Relaxed surfaces of TlIr15La16O48 (P-1)

Miller indices refer to the conventional cell with roughly a = 11.8 Å, b = 9.6 Å, c = 12.4 Å, alpha = 120.0°, beta = 61.7°, gamma = 90.0°. A slab's termination, or an adsorbate's site, needn't be the most stable one. Unless it was free, the lattice is the bulk crystal's, which may come from another functional.

A (100) slab (30 Ir, 32 La, 96 O and 2 Tl atoms), relaxed in r2SCAN with the first 92 atoms held:
160
Lattice="9.6402 0 0 -3.4497 10.79 0 0 0 35.2755" pbc="T T F"
La 3.263 4.036 12.135
O -0.242 1.352 12.278
O 2.483 6.263 12.533
O 7.685 3.692 12.669
O 4.578 1.707 12.779
La 1.557 9.905 12.868
O 5.953 9.274 13.013
O 7.28 6.629 13.069
Ir 0.005 3.244 13.169
Ir -1.719 8.639 13.169
O 0.249 8.003 13.324
O -1.079 10.648 13.268
La 4.645 7.373 13.469
O 5.073 4.781 13.558
O 1.967 2.796 13.668
O 7.168 0.224 13.804
O 0.253 5.135 14.059
La 6.388 2.451 14.202
Ir 1.564 6.776 14.345
Ir 3.275 1.366 14.406
La 0.15 0.263 14.634
O 2.862 8.397 14.712
O -0.621 2.495 15.042
O 1.123 10.723 15.136
La -1.605 6.113 15.264
O -1.987 8.711 15.252
O 2.861 5.533 15.411
O 4.184 2.858 15.562
Ir 4.822 4.866 15.636
O 5.438 6.888 15.696
Ir 3.074 10.263 15.654
O 6.786 4.202 15.863
O 1.98 1.013 16.037
La 1.595 3.602 15.95
O 0.641 7.269 16.097
O 5.027 9.843 16.154
O 6.746 1.321 16.547
La -0.17 9.514 16.648
Ir 8.088 2.917 16.869
Ir 6.32 8.383 16.861
La 3.288 7.308 17.056
O -0.275 4.475 17.181
O 2.45 9.531 17.534
O -2.069 6.95 17.554
O 4.604 4.956 17.721
La 5 2.366 17.794
O -0.231 1.713 17.915
O -2.358 9.859 18.027
Ir 1.736 1.092 18.119
Tl 0.011 6.487 18.119
O 2.38 3.115 18.211
O 3.703 0.471 18.323
La 4.662 10.608 18.444
O 5.058 8.018 18.517
O 7.213 3.443 18.704
O 2.091 6.024 18.684
O 0.297 8.499 19.057
La 6.374 5.667 19.182
Ir 3.342 4.592 19.377
Ir 1.574 10.057 19.37
La 0.192 3.46 19.59
O 6.366 0.863 19.691
O 4.635 3.131 20.084
O -0.619 5.705 20.141
O 1.492 1.171 20.201
La -1.574 9.372 20.288
O 2.876 8.772 20.375
O 4.224 6.086 20.542
Ir 6.588 2.712 20.585
Ir 4.84 8.108 20.602
O 5.478 10.116 20.677
O 6.801 7.441 20.827
O 2.009 4.263 20.986
La 1.627 6.862 20.974
O 8.539 2.251 21.102
O 0.642 10.48 21.196
O 6.8 4.577 21.526
La 3.322 1.921 21.604
Ir 0.197 0.818 21.833
Ir -1.542 6.198 21.893
La 3.274 10.524 22.036
O -0.231 7.839 22.179
O 5.944 1.96 22.434
O -1.945 10.179 22.57
O 4.589 8.194 22.681
La 5.017 5.602 22.769
O -0.227 4.971 22.914
O 1.101 2.326 22.97
Ir 1.741 4.336 23.07
Ir 0.016 9.731 23.07
O 3.709 3.7 23.225
O 2.382 6.345 23.169
Tl 3.195 0.625 7.342
La 1.746 6.792 8.028
O 1.261 9.062 8.006
O 6.411 5.939 8.17
O 7.464 3.545 8.406
O 0.476 4.684 8.376
O -0.697 7.264 8.445
La 5.172 3.949 8.544
Ir -1.347 5.346 8.582
O 5.305 1.494 8.728
O -1.462 9.954 8.832
O 3.867 7.805 8.85
O 0.731 2.017 9.184
Ir 1.838 3.574 9.2
La 2.996 10.08 9.274
La 6.4 7.941 9.445
O 3.116 5.195 9.565
Ir -0.036 8.807 9.578
O 5.468 10.216 10.143
O 1.336 7.373 10.22
La 8.365 2.677 10.314
O 3.014 2.392 10.364
O 7.606 5.779 10.425
O 0.777 10.424 10.645
Ir 4.864 1.618 10.703
Ir 3.274 7.018 10.671
La 1.569 0.363 10.821
O 5.489 3.64 10.807
O 6.795 0.963 11.004
O -1.496 8.606 11.11
O 5.23 6.679 11.193
O 0.605 3.974 11.423
O 3.347 8.878 11.591
La -0.1 6.224 11.709
Ir 6.405 5.15 11.923
Ir 4.643 10.491 11.982
O 8.577 0.501 23.366
La 8.162 2.912 23.475
O 1.944 9.338 23.636
O 7.191 6.776 23.725
O 3.657 0.869 23.992
La 6.216 9.106 23.995
Ir 4.965 2.483 24.302
Ir 3.237 7.884 24.316
La 0.14 6.676 24.601
O 6.344 4.113 24.709
O 4.564 6.417 24.956
O -0.521 8.946 24.981
O 1.482 4.41 25.081
La 1.846 1.97 25.34
O 6.187 1.231 25.481
O 3.813 9.491 25.538
Ir 6.444 6.07 25.594
O 8.71 2.116 25.878
O 2.006 7.462 25.879
La 1.383 10.092 25.89
O 4.02 2.972 26.076
O 6.576 7.957 26.114
Ir 8.165 0.294 26.177
Ir -2.013 9.597 26.39
La 3.177 5.314 26.543
O -1.586 5.563 26.504
O 2.672 0.254 26.671
La 6.452 3.131 26.859
O 5.493 5.246 27.172
O 6.126 10.446 27.247
Ir -0.189 5.182 27.536
O 1.344 4.877 28.292

A (01-1) slab (30 Ir, 32 La, 96 O and 2 Tl atoms), relaxed in r2SCAN:
160
Lattice="11.3281 0 0 -5.1523 10.0983 0 0 0 33.7036" pbc="T T F"
O 5.669 5.112 8.43
O 3.855 2.326 8.466
Ir 5.436 3.279 8.532
O 0.225 5.342 8.491
O 9.619 2.424 8.65
Ir -0.196 3.393 8.563
O 7.227 7.362 8.55
La -2.388 5.839 8.734
La 2.852 5.539 8.789
La 5.917 9.404 8.865
O 3.259 10.019 8.888
O 1.691 7.644 8.967
La 0.908 9.801 9.143
O 4.38 7.396 9.226
O 1.793 0.256 9.312
O -1.195 7.712 9.27
O 6.624 2.11 9.462
O 1.532 3.343 9.495
Ir 6.007 6.464 9.928
Ir 8.513 1.549 10.013
Ir 2.787 1.878 10.082
Ir 0.335 6.655 10.067
O 10.275 0.802 10.637
O 7.714 5.413 10.606
O 4.331 0.514 10.691
O 2.149 5.913 10.866
La -2.352 8.807 11.01
O 6.5 8.164 11.062
O -0.892 5.36 11.176
La 3.221 8.102 11.204
O 7.41 0.284 11.285
O 3.722 3.339 11.278
La 6.107 3.643 11.423
La -0.113 3.117 11.507
O 0.602 8.152 11.523
O 1.733 1.354 11.745
O 8.667 3.006 11.704
O 4.907 5.911 11.675
Tl 0.066 0.001 12.347
Ir -2.553 5.03 12.337
Ir 0.458 10.071 12.322
Ir 3.172 5.006 12.385
O -2.45 7.081 12.871
O 5.835 1.93 13.042
O 1.361 4.14 13.043
O 4.4 8.982 13.06
La 0.257 6.455 13.3
La 8.41 1.233 13.431
La 3.267 1.972 13.423
La 6.314 6.938 13.398
O -1.331 9.7 13.356
O 2.62 6.732 13.499
O 7.061 4.685 13.581
O -0.565 1.788 13.656
O 1.649 9.519 13.932
O 4.145 4.187 14.004
O -1.307 4.667 13.961
O -4.102 9.147 14.034
Ir 5.886 3.312 14.648
Ir -2.339 8.339 14.572
Ir 3.251 8.359 14.621
Ir 0.198 3.417 14.66
O -0.542 7.521 15.226
O 1.768 2.18 15.273
O 7.656 2.44 15.268
O 4.871 7.22 15.257
O 4.734 1.917 15.692
O 0.968 5.039 15.698
O -3.478 6.955 15.678
O 4.018 10.023 15.668
La 8.564 4.655 15.819
La 3.31 5.409 15.822
La 0.222 0.378 15.882
La 0.302 9.71 15.86
O -2.284 9.707 16.217
O -0.945 2.691 16.279
O 5.952 4.671 16.251
O 2.123 7.716 16.28
Ir 0.431 6.681 16.85
Ir 6.106 6.672 16.847
Ir 3.005 1.621 16.856
Ir 8.681 1.611 16.854
O 6.988 0.576 17.424
O -1.272 5.601 17.425
O 3.16 3.621 17.453
O 6.243 8.684 17.487
La -2.439 7.914 17.822
La 3.657 8.681 17.844
La 5.801 2.884 17.881
La 0.547 3.638 17.885
O 1.262 1.338 18.025
O 8.144 3.253 18.006
O 4.378 6.376 18.012
O -0.059 8.367 18.036
O 4.24 1.073 18.446
O 1.455 5.852 18.435
O 7.344 6.113 18.431
O 9.653 0.771 18.477
Ir -2.414 4.876 19.044
Ir 3.225 4.98 19.056
Ir 0.708 10.031 19.083
Ir -5.03 10.052 19.131
O -0.909 3.626 19.742
O 4.967 4.106 19.7
O -3.267 9.244 19.669
O 2.311 8.871 19.772
O -1.652 6.505 20.048
O 2.05 3.608 20.123
O 6.491 1.56 20.205
La 2.798 1.355 20.306
La 5.845 6.321 20.28
La 0.702 7.06 20.273
O 5.29 8.691 20.347
La 8.855 1.837 20.404
O -0.441 9.409 20.644
O 7.75 4.152 20.66
O 3.277 6.362 20.661
O 0.234 1.212 20.833
Ir 5.939 3.287 21.319
Ir 0.337 3.263 21.366
Tl -2.283 8.291 21.356
Ir 3.501 8.319 21.382
O 4.205 2.382 22.028
O 0.444 5.286 21.999
O 7.379 6.939 21.958
O 8.51 0.141 22.181
La -2.103 5.176 22.196
La 3.004 4.649 22.28
O 5.389 4.953 22.426
O 1.701 8.008 22.419
La 5.891 0.19 22.5
O -1.325 2.932 22.527
O 2.611 0.129 22.642
La 6.311 9.584 22.694
O 6.963 2.38 22.838
O 4.78 7.778 23.013
O 1.397 2.88 23.097
O -1.163 7.49 23.067
Ir 8.777 1.637 23.636
Ir 6.325 6.415 23.621
Ir 0.599 6.743 23.691
Ir 3.105 1.829 23.776
O 7.579 4.949 24.209
O 2.488 6.183 24.242
O 10.306 0.58 24.434
O -4.01 8.037 24.391
O 4.732 0.897 24.478
La 3.051 8.59 24.561
O 7.42 0.648 24.737
O 0.7 8.372 24.815
La -1.957 8.987 24.839
La 6.259 2.753 24.915
La 0.171 2.454 24.97
Ir -2.021 4.899 25.141
O -0.507 5.868 25.054
O 1.884 0.931 25.153
O 8.887 2.951 25.213
Ir 3.675 5.013 25.172
O 5.257 5.966 25.237
O 3.443 3.18 25.273

A (001) slab (30 Ir, 32 La, 96 O and 2 Tl atoms), relaxed in r2SCAN with the first 84 atoms held:
160
Lattice="9.6402 0 0 0.0109 11.837 0 0 0 33.6998" pbc="T T F"
Ir 1.73 2.962 12.337
Ir 6.524 5.93 12.341
Ir 1.736 8.88 12.337
Ir 6.588 11.83 12.334
O 8.528 0.174 13.002
O 3.699 2.744 12.954
O 8.477 6.12 12.966
O 3.703 8.711 12.968
O 6.312 4.121 13.385
O 1.463 4.744 13.418
O 6.366 10.07 13.39
O 1.492 10.665 13.412
La 3.28 6.352 13.512
La 3.311 0.413 13.554
La 8.094 2.519 13.561
La 8.111 8.454 13.581
O 5.933 1.128 13.976
O 1.09 1.778 13.964
O 5.899 7.103 13.983
O 1.092 7.695 13.979
Ir 5.014 2.925 14.54
Ir 5.024 8.926 14.549
Ir 0.186 -0.001 14.601
Ir 0.129 5.91 14.575
O 4.09 4.661 15.088
O 8.887 4.116 15.187
O 8.927 10.052 15.216
O 4.092 10.686 15.197
La 1.845 3.33 15.599
La 6.737 5.484 15.581
La 1.876 9.319 15.626
La 6.724 11.412 15.62
O 3.747 7.811 15.681
O 8.522 1.173 15.778
O 3.702 1.787 15.756
O 8.508 7.095 15.788
O 6.311 3.136 16.164
O 1.381 5.705 16.153
O 6.326 9.063 16.175
O 1.505 11.67 16.202
Ir 3.455 0.005 16.85
Ir 8.272 2.959 16.845
Tl 3.461 5.924 16.85
Ir 8.289 8.889 16.854
O 5.416 0.177 17.498
O 0.595 2.784 17.525
O 5.541 6.142 17.547
O 0.61 8.711 17.536
O 8.053 4.752 17.912
O 3.219 10.06 17.944
O 8.039 10.674 17.922
O 3.175 4.037 18.019
La 0.197 0.435 18.079
La 5.045 2.529 18.074
La 0.184 6.363 18.119
La 5.076 8.517 18.101
O 2.829 1.162 18.503
O 7.634 1.796 18.484
O 7.674 7.731 18.513
O 2.831 7.186 18.612
Ir 6.724 0.011 19.098
Ir 6.792 5.937 19.125
Ir 1.897 2.921 19.151
Ir 1.907 8.922 19.16
O 5.829 4.153 19.721
O 1.022 4.744 19.717
O 5.831 10.07 19.736
O 0.988 10.719 19.724
La 8.45 3.393 20.119
La 8.467 9.328 20.139
La 3.61 11.435 20.146
La 3.642 5.495 20.188
O 5.429 1.182 20.288
O 0.556 1.777 20.31
O 5.458 7.103 20.282
O 0.609 7.726 20.315
O 3.219 3.136 20.731
O 8.085 5.728 20.734
O 3.223 9.104 20.746
O 8.033 11.673 20.697
Ir 0.333 0.017 21.366
Ir 5.185 2.967 21.363
Ir 0.398 5.917 21.359
Ir 5.191 8.885 21.363
Tl 9.497 11.551 7.312
Ir 0.682 4.998 8.098
Ir 5.543 9.782 8.073
O 2.147 5.977 8.533
O 6.985 8.769 8.533
O 4.082 10.696 8.649
O 8.918 4.02 8.659
O 1.691 0.12 8.805
O 6.508 2.857 8.879
La 6.312 0.659 9.121
La 1.731 2.385 9.122
O 4.621 4.879 9.108
La 6.368 6.304 9.102
O 9.471 9.934 9.073
La 1.624 8.421 9.17
O 8.893 1.285 9.35
O 4.054 1.654 9.412
O 9.144 7.2 9.528
O 4.253 7.616 9.51
Ir 8.079 2.973 10.067
Ir 3.323 5.954 10.13
Ir 8.172 8.844 10.128
Ir 3.25 11.787 10.08
O 2.375 4.092 10.699
O 7.216 4.82 10.72
O 2.386 9.978 10.718
O 7.204 10.721 10.662
La 4.974 3.366 10.931
La 0.118 11.471 10.976
La 0.147 5.521 11.144
La 5.023 9.272 11.118
O 6.777 7.658 11.22
O 2.022 1.136 11.314
O 6.878 1.826 11.327
O 1.95 7.119 11.271
O 4.642 11.631 11.64
O 9.445 3.147 11.655
O 4.573 5.73 11.702
O 9.413 9.095 11.72
O 7.1 8.665 21.95
O 2.269 0.216 22.047
O 2.289 6.142 21.989
O 7.148 2.79 22.052
O 0.054 4.129 22.223
La 1.821 2.577 22.41
O 4.865 4.688 22.429
O 0.205 10.106 22.416
O 4.916 10.683 22.409
La 6.681 6.297 22.719
La 2.021 8.496 22.821
La 6.804 0.449 22.863
O 9.312 7.015 22.895
O 4.544 1.9 23.016
O 4.541 7.699 23.016
O 9.403 1.134 23.063
Ir 8.48 8.867 23.447
Ir 3.651 0.042 23.623
Ir 8.534 3.087 23.592
Ir 3.484 5.81 23.625
O 2.179 4.421 24.176
O 7.717 10.526 24.247
O 7.638 4.742 24.255
O 2.792 10.22 24.309
O 2.251 6.926 24.633
O 7.32 7.711 24.583
La 5.508 9.4 24.57
La 0.539 11.15 24.597
O 7.31 2.01 24.69
La 5.493 3.416 24.674
O 0.283 8.88 24.809
O 5.215 11.651 24.807
O 4.887 5.587 24.933
La 0.078 6.052 24.886
O 2.765 1.132 25.042
O 0.122 3.39 25.148
Ir 1.978 2.77 25.223

A (101) slab (30 Ir, 32 La, 96 O and 2 Tl atoms), relaxed in r2SCAN with the first 88 atoms held:
160
Lattice="9.6402 0 0 3.4606 10.7956 0 0 0 35.1893" pbc="T T F"
O 10.225 3.142 12.054
O 5.819 5.729 12.115
O 8.512 0.797 12.442
La 5.034 3.461 12.569
Ir 1.886 4.577 12.831
Ir 3.636 9.966 12.778
La 8.439 5.645 12.968
O 4.931 8.329 13.105
O 7.623 3.402 13.407
O 3.208 6.016 13.519
O 9.804 7.984 13.59
La 10.163 10.585 13.692
O 1.483 0.417 13.795
O 2.818 3.07 13.947
Ir 3.444 1.053 14.007
Ir 5.175 6.451 14.007
O 7.531 9.832 14.067
O 5.405 1.69 14.219
La 9.827 2.317 14.322
O 10.185 4.918 14.424
O 7.141 6.886 14.495
O 12.366 9.5 14.607
O 5.418 4.573 14.909
La 11.55 7.256 15.046
Ir 6.714 2.936 15.236
Ir 8.463 8.325 15.183
La 5.315 9.44 15.445
O 8.017 1.309 15.572
O 4.531 7.173 15.899
O 9.765 9.76 15.96
O 3.197 0.99 16.097
La 3.588 3.585 16.156
O 8.011 4.177 16.259
O 9.338 6.852 16.396
O 0.966 2.84 16.523
Ir 9.962 4.835 16.475
Ir 11.728 10.232 16.479
O 2.275 5.462 16.66
O 7.185 8.659 16.736
La 6.718 6.046 16.765
O 4.049 10.704 17.001
O 5.81 2.493 17.072
O 11.947 8.356 17.392
La 5.054 0.275 17.473
Ir 1.886 1.382 17.716
Ir 3.568 6.692 17.718
La 8.445 2.423 17.914
O 4.902 5.085 18.058
O 7.652 0.188 18.357
O 3.201 2.807 18.434
O 9.751 4.715 18.561
La 10.176 7.299 18.626
O 4.819 7.899 18.755
O 6.27 10.767 18.866
Ir 5.169 3.203 18.955
O 7.529 6.435 19.044
Tl 6.899 8.601 18.955
O 8.979 9.304 19.155
O 0.587 1.691 19.349
La 3.623 9.903 19.284
O 7.137 3.599 19.476
O 2.686 6.219 19.553
O 5.437 1.322 19.852
La 1.893 3.983 19.996
Ir 8.453 5.025 20.194
Ir 10.231 10.511 20.192
La 5.284 6.132 20.436
O 11.492 8.846 20.517
O 4.529 3.913 20.838
O 9.75 6.498 20.909
La 3.62 0.361 21.145
O 8.063 0.945 21.25
O 6.613 8.543 21.174
Ir 10.016 1.572 21.435
O 9.372 3.567 21.387
Ir 11.711 6.97 21.431
O 4.461 10.351 21.514
O 2.327 2.23 21.651
La 6.75 2.822 21.754
O 7.141 5.417 21.813
O 4.034 7.443 21.95
O 9.268 10.03 22.011
O 2.321 5.098 22.338
La 8.484 7.762 22.465
Ir 3.625 3.471 22.674
Ir 5.336 8.877 22.727
La 11.889 9.946 22.864
O 4.92 1.834 23.001
O 1.423 0.222 7.724
Tl 3.344 4.25 7.699
O 3.977 8.671 7.721
Ir 10.131 1.657 8.207
Ir 12.123 7.932 8.326
La 8.614 8.935 8.275
O 7.986 6.715 8.641
Ir 5.473 9.408 8.601
O 6.294 0.26 8.721
O 1.113 3.437 8.706
La 6.358 3.04 8.904
O 2.432 6.124 8.982
O 4.24 2.215 9.333
O 8.639 2.089 9.507
O 5.469 5.029 9.504
La 9.834 5.472 9.466
O 10.461 8.128 9.489
O 7.171 10.1 9.579
O 5.643 7.873 9.892
La 11.734 10.522 10.126
Ir 5.106 0.651 10.335
Ir 6.843 6.272 10.289
La 2.151 2.029 10.59
O 8.009 4.519 10.637
La 3.737 6.582 11.011
O 6.344 2.125 11.08
O 4.53 10.535 11.06
O 3.122 4.212 11.284
O 8.15 7.502 11.365
Ir 8.285 2.652 11.513
Ir 10.126 8.044 11.535
O 9.584 10.019 11.454
O 10.614 6.015 11.643
O 12.095 8.636 11.717
La 6.632 9.341 11.821
O 3.801 1.102 11.973
O 11.139 7.706 23.359
O 6.621 10.358 23.437
O 9.799 1.49 23.512
La 10.153 4.058 23.504
O 4.972 4.686 23.651
O 6.282 7.376 23.829
O 7.554 3.379 23.935
Ir 6.924 5.345 23.885
Ir 8.599 10.781 23.904
O 8.844 6.008 24.099
O 4.15 9.564 24.234
O 7.099 0.433 24.351
La 3.606 6.461 24.391
O 2.688 3.082 24.481
O 8.836 8.921 24.943
La 1.96 0.808 25.13
Ir 8.398 1.854 25.071
O 11.21 5.517 25.212
Ir 10.084 7.237 25.198
La 5.213 3.071 25.463
O 4.573 0.717 25.749
O 9.739 3.266 25.761
O 6.602 5.264 25.919
La 6.78 7.844 26.063
Ir 3.607 9.124 26.09
O 9.103 0.298 26.214
O 11.379 8.456 26.185
O 4.441 7.378 26.305
Ir 1.967 3.984 26.493
O 3.71 4.62 26.518
O 5.478 9.761 26.501
La 10.188 10.555 26.532
O 7.138 2.25 26.675
O 8.92 6.836 26.843
La 8.441 4.59 27.035
O 1.345 3.696 28.096
